Relaxed structures from a DFT study of OH adsorbed on Al-terminated Al3Ta(110)

They can include metastable forms and reference structures, such as a clean host or a free molecule. Learned potentials proposed many of the starting structures, and made any amorphous part.

A slab (Al66HOTa18), relaxed in rev-vdW-DF2 with the first 48 atoms held:
86
Lattice="10.8783 0 0 -2.7196 12.8247 0 0 0 22.5" pbc="T T F"
Al 1.36 2.138 6
Al 4.079 2.138 6
Al 6.799 2.138 6
Al 9.518 2.138 6
Al -1.36 6.412 6
Al 1.36 6.412 6
Al 4.079 6.412 6
Al 6.799 6.412 6
Al -1.36 10.687 6
Al 1.36 10.687 6
Al 4.079 10.687 6
Al 6.799 10.687 6
Al 0 0 7.36
Ta 2.72 0 7.36
Al 5.439 0 7.36
Ta 8.159 0 7.36
Ta 0 4.275 7.36
Al 2.72 4.275 7.36
Ta 5.439 4.275 7.36
Al 8.159 4.275 7.36
Al 0 8.55 7.36
Ta 2.72 8.55 7.36
Al 5.439 8.55 7.36
Ta 8.159 8.55 7.36
Al 1.36 2.138 8.72
Al 4.079 2.138 8.72
Al 6.799 2.138 8.72
Al 9.518 2.138 8.72
Al -1.36 6.412 8.72
Al 1.36 6.412 8.72
Al 4.079 6.412 8.72
Al 6.799 6.412 8.72
Al -1.36 10.687 8.72
Al 1.36 10.687 8.72
Al 4.079 10.687 8.72
Al 6.799 10.687 8.72
Ta 0 0 10.079
Al 2.72 0 10.079
Ta 5.439 0 10.079
Al 8.159 0 10.079
Al 0 4.275 10.079
Ta 2.72 4.275 10.079
Al 5.439 4.275 10.079
Ta 8.159 4.275 10.079
Ta 0 8.55 10.079
Al 2.72 8.55 10.079
Ta 5.439 8.55 10.079
Al 8.159 8.55 10.079
Al 1.362 2.137 11.411
Al 4.077 2.138 11.413
Al 6.795 2.136 11.411
Al 9.522 2.136 11.411
Al 1.354 6.412 11.42
Al 4.085 6.412 11.419
Al 6.806 6.406 11.434
Al 9.511 6.407 11.433
Al -1.357 10.684 11.412
Al 1.36 10.689 11.41
Al 4.079 10.69 11.412
Al 6.796 10.685 11.413
Ta 8.158 8.547 12.749
Ta 2.721 0 12.788
Ta 8.156 0.013 12.799
Ta 0.001 4.28 12.788
Ta 5.438 4.28 12.788
Ta 2.721 8.559 12.793
Al 8.159 4.258 12.896
Al 5.437 0.004 12.999
Al 2.719 4.281 13.004
Al -0.006 8.541 13.015
Al 5.445 8.544 13.018
Al -2.718 12.821 13.006
Al 1.36 2.142 14.046
Al 4.075 2.142 14.048
Al -1.372 10.673 14.048
Al 1.352 10.687 14.047
Al 4.087 10.691 14.049
Al 6.792 2.146 14.059
Al 9.528 2.146 14.056
Al -1.359 6.414 14.142
Al 1.369 6.402 14.064
Al 4.071 6.402 14.064
Al 6.797 6.414 14.141
Al 6.811 10.676 14.052
O 8.158 6.155 15.468
H 8.158 5.32 15.978

A slab (Al66HOTa18), relaxed in rev-vdW-DF2 with the first 48 atoms held:
86
Lattice="10.8783 0 0 -2.7196 12.8247 0 0 0 22.5" pbc="T T F"
Al 1.36 2.138 6
Al 4.079 2.138 6
Al 6.799 2.138 6
Al 9.518 2.138 6
Al -1.36 6.412 6
Al 1.36 6.412 6
Al 4.079 6.412 6
Al 6.799 6.412 6
Al -1.36 10.687 6
Al 1.36 10.687 6
Al 4.079 10.687 6
Al 6.799 10.687 6
Al 0 0 7.36
Ta 2.72 0 7.36
Al 5.439 0 7.36
Ta 8.159 0 7.36
Ta 0 4.275 7.36
Al 2.72 4.275 7.36
Ta 5.439 4.275 7.36
Al 8.159 4.275 7.36
Al 0 8.55 7.36
Ta 2.72 8.55 7.36
Al 5.439 8.55 7.36
Ta 8.159 8.55 7.36
Al 1.36 2.138 8.72
Al 4.079 2.138 8.72
Al 6.799 2.138 8.72
Al 9.518 2.138 8.72
Al -1.36 6.412 8.72
Al 1.36 6.412 8.72
Al 4.079 6.412 8.72
Al 6.799 6.412 8.72
Al -1.36 10.687 8.72
Al 1.36 10.687 8.72
Al 4.079 10.687 8.72
Al 6.799 10.687 8.72
Ta 0 0 10.079
Al 2.72 0 10.079
Ta 5.439 0 10.079
Al 8.159 0 10.079
Al 0 4.275 10.079
Ta 2.72 4.275 10.079
Al 5.439 4.275 10.079
Ta 8.159 4.275 10.079
Ta 0 8.55 10.079
Al 2.72 8.55 10.079
Ta 5.439 8.55 10.079
Al 8.159 8.55 10.079
Al 1.358 2.14 11.41
Al 4.077 2.141 11.412
Al 6.802 2.14 11.412
Al 9.521 2.138 11.412
Al -1.361 6.412 11.41
Al 1.357 6.416 11.41
Al 4.081 6.416 11.411
Al 6.799 6.411 11.412
Al -1.354 10.688 11.42
Al 1.367 10.687 11.432
Al 4.072 10.688 11.433
Al 6.793 10.688 11.419
Ta 2.72 8.538 12.74
Ta 2.719 -0.001 12.785
Ta 8.159 0 12.785
Ta -0.003 4.274 12.789
Ta 5.442 4.265 12.797
Ta 8.157 8.544 12.794
Al 5.438 0.01 12.919
Al 2.718 4.276 13.006
Al 8.16 4.272 13
Al 0.011 8.569 13.024
Al 5.428 8.567 13.024
Al -2.719 12.823 13
Al 1.361 2.132 14.046
Al 9.521 2.134 14.047
Al -1.352 6.416 14.045
Al 1.369 6.425 14.044
Al 4.069 6.422 14.046
Al 6.792 6.412 14.046
Al 4.072 2.129 14.055
Al 6.803 2.13 14.057
Al -1.367 10.703 14.063
Al 1.354 10.714 14.138
Al 4.085 10.716 14.138
Al 6.805 10.703 14.063
O 2.72 10.859 15.497
H 2.72 10.102 16.114
